Relaxed surfaces of ScAl3 (Pm-3m)

Miller indices refer to the conventional cell with roughly a = 4.1 Å. A slab's termination, or an adsorbate's site, needn't be the most stable one. Unless it was free, the lattice is the bulk crystal's, which may come from another functional.

A (110) slab with Al2 beyond the crystal's formula (14 Al and 4 Sc atoms), relaxed in r2SCAN:
18
Lattice="4.0861 0 0 0 5.7786 0 0 0 26.4572" pbc="T T F"
Al 2.043 1.389 7.496
Al 2.043 4.39 7.496
Al 0 0 8.681
Sc 0 2.889 8.908
Al 2.043 1.43 10.311
Al 2.043 4.349 10.311
Sc 0 0 11.79
Al 0 2.889 11.754
Al 2.043 1.445 13.229
Al 2.043 4.334 13.229
Al 0 0 14.703
Sc 0 2.889 14.667
Al 2.043 1.46 16.146
Al 2.043 4.319 16.146
Sc 0 0 17.549
Al 0 2.889 17.776
Al 2.043 1.501 18.962
Al 2.043 4.278 18.962

A (110) slab (24 Al and 8 Sc atoms), relaxed in r2SCAN:
32
Lattice="5.7786 0 0 0 8.1722 0 0 0 26.4572" pbc="T T F"
Al 1.485 6.129 7.593
Al 4.294 6.129 7.593
Al 2.889 4.107 8.762
Al 2.889 8.151 8.762
Sc 0 0.023 8.913
Sc 0 4.063 8.913
Al 1.471 2.043 10.242
Al 4.308 2.043 10.242
Al 1.484 6.129 10.336
Al 4.295 6.129 10.336
Al 0 0.016 11.766
Sc 2.889 0.029 11.786
Al 0 4.07 11.766
Sc 2.889 4.057 11.786
Al 1.439 2.043 13.228
Al 4.34 2.043 13.228
Al 1.451 6.129 13.229
Al 4.328 6.129 13.229
Sc 0 4.115 14.671
Al 2.889 4.103 14.691
Sc 0 8.143 14.671
Al 2.889 8.156 14.691
Al 1.406 2.043 16.121
Al 4.373 2.043 16.121
Al 1.419 6.129 16.215
Al 4.36 6.129 16.215
Sc 2.889 4.109 17.544
Sc 2.889 8.149 17.544
Al 0 0.021 17.696
Al 0 4.065 17.696
Al 1.405 2.043 18.864
Al 4.374 2.043 18.864

A (110) slab with Al2 beyond the crystal's formula (26 Al and 8 Sc atoms), relaxed in r2SCAN:
34
Lattice="5.7786 0 0 0 8.1722 0 0 0 26.4572" pbc="T T F"
Al 1.425 6.129 7.525
Al 4.329 6.129 7.502
Al 3.898 2.043 7.754
Al 2.85 4.212 8.743
Al 2.85 8.046 8.743
Sc 5.749 0.111 8.869
Sc 5.749 3.975 8.869
Al 1.549 2.043 10.245
Al 1.404 6.129 10.318
Al 4.31 6.129 10.262
Al 4.415 2.043 10.449
Sc 2.895 0.006 11.782
Al 0.011 4.09 11.764
Sc 2.895 4.081 11.782
Al 0.011 8.168 11.764
Al 1.412 2.043 13.206
Al 4.347 6.129 13.183
Al 4.321 2.043 13.274
Al 1.478 6.129 13.251
Al 2.879 0.004 14.693
Al 2.879 4.082 14.693
Sc 5.773 4.092 14.676
Sc 5.773 8.167 14.676
Al 4.253 6.129 16.008
Al 1.486 2.043 16.139
Al 4.358 2.043 16.195
Al 1.341 6.129 16.213
Sc 2.919 4.197 17.588
Sc 2.919 8.061 17.588
Al 0.039 0.126 17.714
Al 0.039 3.96 17.714
Al 4.77 6.129 18.703
Al 1.464 2.043 18.932
Al 4.339 2.043 18.955

A (110) slab with Al16 beyond the crystal's formula (28 Al and 4 Sc atoms), relaxed in r2SCAN:
32
Lattice="5.7786 0 0 0 8.1722 0 0 0 29.3465" pbc="T T F"
Al 1.426 6.129 9.063
Al 4.353 6.129 9.063
Al 5.778 4.111 10.363
Al 2.889 4.152 10.369
Al 0.002 8.147 10.363
Al 2.891 8.106 10.369
Al 1.468 2.043 11.585
Al 4.311 2.043 11.585
Al 1.475 6.129 11.809
Al 4.304 6.129 11.809
Al 0 0.014 13.135
Al 0 4.072 13.135
Sc 2.889 0.034 13.347
Sc 2.889 4.052 13.347
Al 1.434 2.043 14.671
Al 4.345 2.043 14.671
Al 1.456 6.129 14.675
Al 4.323 6.129 14.675
Sc 0 4.12 16
Sc 0 8.138 15.999
Al 2.889 4.1 16.212
Al 2.889 8.158 16.212
Al 1.414 2.043 17.538
Al 4.364 2.043 17.538
Al 1.422 6.129 17.762
Al 4.357 6.129 17.762
Al 2.888 0.025 18.983
Al 5.777 0.066 18.978
Al 0.001 4.02 18.978
Al 2.89 4.061 18.983
Al 1.463 2.043 20.284
Al 4.315 2.043 20.284

A (110) slab with Al10 beyond the crystal's formula (16 Al and 2 Sc atoms), relaxed in r2SCAN:
18
Lattice="4.0861 0 0 0 5.7786 0 0 0 29.3465" pbc="T T F"
Al 2.043 1.436 9.029
Al 2.043 4.343 9.029
Al 0 0 10.279
Al 0 2.889 10.33
Al 2.043 1.453 11.755
Al 2.043 4.325 11.755
Al 0 0 13.099
Sc 0 2.889 13.357
Al 2.043 1.445 14.673
Al 2.043 4.334 14.673
Sc 0 0 15.989
Al 0 2.889 16.248
Al 2.043 1.436 17.591
Al 2.043 4.343 17.591
Al 0 0 19.016
Al 0 2.889 19.067
Al 2.043 1.454 20.317
Al 2.043 4.325 20.317

A (110) slab with Al18 beyond the crystal's formula (30 Al and 4 Sc atoms), relaxed in r2SCAN:
34
Lattice="7.0773 0 0 2.3591 6.6726 0 0 0 29.3465" pbc="T T F"
Al 2.367 4.176 8.922
Al 7.194 2.585 9.084
Al 5.009 1.04 9.154
Al 4.777 3.6 10.153
Al 2.628 6.64 10.153
Al 2.485 1.716 10.319
Al 7.164 5.107 10.319
Al 2.345 4.16 11.712
Al 4.775 5.878 11.699
Al 4.76 0.864 11.826
Al 7.077 2.502 11.799
Al 4.715 3.343 13.109
Al 2.365 6.667 13.109
Sc 2.366 1.654 13.333
Sc 7.066 5.016 13.333
Al 4.72 0.836 14.689
Al 7.077 2.502 14.673
Al 2.357 4.169 14.658
Al 4.718 5.838 14.673
Sc 4.711 3.351 16.014
Sc 2.371 6.661 16.014
Al 2.362 1.661 16.238
Al 7.072 5.01 16.238
Al 7.077 2.502 17.548
Al 2.317 4.141 17.521
Al 4.733 0.844 17.634
Al 4.662 5.799 17.647
Al 4.593 3.289 19.028
Al 9.35 6.57 19.028
Al 2.3 1.404 19.193
Al 6.809 5.037 19.193
Al 2.068 3.965 20.192
Al 6.961 2.42 20.262
Al 4.711 0.829 20.425
